Relaxed crystal structures

YbCuGa3 (C2/m), relaxed in PBE:
{"group": "C2/m", "cell": {"a": 11.584, "b": 4.136, "c": 8.283, "beta": 111.21}, "sites": [["Yb", "2a", 0, 0, 0], ["Yb", "2c", 0, 0, 0.5], ["Cu", "4i", 0.3844, 0, 0.1889], ["Ga", "4i", 0.2558, 0, 0.37], ["Ga", "4i", 0.2442, 0, 0.8775], ["Ga", "4i", 0.3962, 0, 0.7004]]}

YbCuBi (P63mc), relaxed in PBE:
{"group": "P6_3mc", "cell": {"a": 4.675, "c": 7.538}, "sites": [["Yb", "2a", 0, 0, 0], ["Cu", "2b", "1/3", "2/3", 0.3231], ["Bi", "2b", "1/3", "2/3", 0.7318]]}

Er2CuGa6 (Fm-3m), relaxed in PBE:
{"group": "Fm-3m", "cell": {"a": 8.76}, "sites": [["Cu", "4a", 0, 0, 0], ["Er", "8c", 0.25, 0.25, 0.25], ["Ga", "24e", 0.28, 0, 0]]}

Er2CuSi3 (Fmmm), relaxed in PBE:
{"group": "Fmmm", "cell": {"a": 7.969, "b": 13.799, "c": 7.98}, "sites": [["Er", "8i", 0, 0, 0.2439], ["Er", "8f", 0.25, 0.25, 0.25], ["Cu", "8h", 0, 0.3334, 0], ["Si", "8h", 0, 0.1689, 0], ["Si", "16o", 0.2556, 0.0846, 0]]}

Lu2CuSi3 (Fmmm), relaxed in PBE:
{"group": "Fmmm", "cell": {"a": 7.93, "b": 13.741, "c": 7.812}, "sites": [["Lu", "8i", 0, 0, 0.2438], ["Lu", "8f", 0.25, 0.25, 0.25], ["Cu", "8h", 0, 0.3333, 0], ["Si", "8h", 0, 0.1689, 0], ["Si", "16o", 0.2558, 0.0846, 0]]}

Zr4CuHg3 (I4/mmm), relaxed in PBE:
{"group": "I4/mmm", "cell": {"a": 6.221, "c": 8.484}, "sites": [["Cu", "2a", 0, 0, 0], ["Hg", "2b", 0, 0, 0.5], ["Hg", "4c", 0, 0.5, 0], ["Zr", "8f", 0.25, 0.25, 0.25]]}

Zr2CuAl5 (I4/mmm), relaxed in PBE:
{"group": "I4/mmm", "cell": {"a": 5.778, "c": 8.067}, "sites": [["Cu", "2a", 0, 0, 0], ["Al", "2b", 0, 0, 0.5], ["Zr", "4c", 0, 0.5, 0], ["Al", "8f", 0.25, 0.25, 0.25]]}

Zr2CuIn5 (I4/mmm), relaxed in PBE:
{"group": "I4/mmm", "cell": {"a": 6.247, "c": 8.691}, "sites": [["Cu", "2a", 0, 0, 0], ["In", "2b", 0, 0, 0.5], ["Zr", "4c", 0, 0.5, 0], ["In", "8f", 0.25, 0.25, 0.25]]}

Sc4CuIn3 (Im-3m), relaxed in PBE:
{"group": "Im-3m", "cell": {"a": 7.007}, "sites": [["Sc", "8c", 0.25, 0.25, 0.25], ["Cu", "2a", 0, 0, 0], ["In", "6b", 0, 0.5, 0.5]]}

Sc4In3Ga (I4/mmm), relaxed in PBE:
{"group": "I4/mmm", "cell": {"a": 6.438, "c": 8.413}, "sites": [["Ga", "2a", 0, 0, 0], ["In", "2b", 0, 0, 0.5], ["In", "4c", 0, 0.5, 0], ["Sc", "8f", 0.25, 0.25, 0.25]]}

Sc4CuAg3 (Im-3m), relaxed in PBE:
{"group": "Im-3m", "cell": {"a": 6.797}, "sites": [["Cu", "2a", 0, 0, 0], ["Ag", "6b", 0, 0.5, 0.5], ["Sc", "8c", 0.25, 0.25, 0.25]]}
